Relaxed structures from a DFT study of cleavage through a sheet of Pt on Cu sites in the (111) plane of Cu (Fm-3m); 4.52 Pt per nm² or 1 per 4 primitive cells of the plane, neutral cell, cut between atomic planes 2.06 Å apart

They can include metastable forms, forms that only their symmetry keeps from distorting, and reference structures, such as a clean host or a free molecule. Many lattices were held, and may come from another functional. Learned potentials proposed many of the starting structures, and made any amorphous part.

A slab (27 Cu and 1 Pt atoms), relaxed in r2SCAN with the first 4 atoms held:
28
Lattice="5.0534 0 0 2.5267 4.3764 0 0 0 24.9" pbc="T T F"
Cu 1.264 0.729 12.439
Cu 3.791 0.729 12.439
Cu 2.528 2.917 12.439
Cu 5.054 2.917 12.439
Cu 1.264 0.729 6.29
Cu 3.791 0.729 6.289
Cu 2.528 2.917 6.289
Cu 5.054 2.917 6.289
Cu 2.528 1.458 8.336
Cu 5.054 1.458 8.336
Cu 3.791 3.646 8.336
Cu 6.318 3.646 8.336
Cu 1.264 2.188 10.384
Cu 3.791 2.188 10.384
Cu 2.528 4.376 10.384
Cu 5.054 4.376 10.384
Cu 2.53 1.46 14.495
Cu 5.052 1.46 14.495
Cu 3.791 3.643 14.495
Cu 6.318 3.646 14.497
Cu 6.318 2.203 16.543
Cu 5.068 4.368 16.543
Cu 7.568 4.368 16.543
Cu 3.791 2.188 16.569
Pt 1.264 0.729 18.636
Cu 3.791 0.726 18.66
Cu 2.526 2.918 18.66
Cu 5.056 2.918 18.66

A periodic cell of the crystal with a sheet of the guest (Cu27Pt), relaxed in r2SCAN with its height free:
{"group": "R-3m", "cell": {"a": 5.053, "c": 43.675}, "sites": [["Cu", "6c", 0, 0, 0.143], ["Cu", "6c", 0, 0, 0.2851], ["Cu", "6c", 0, 0, 0.4293], ["Cu", "9e", 0, 0.5, 0], ["Cu", "18h", 0.0001, 0.5001, 0.8569], ["Cu", "18h", 0.0007, 0.5004, 0.4292], ["Cu", "18h", 0.0031, 0.5015, 0.2844], ["Pt", "3a", 0, 0, 0]]}
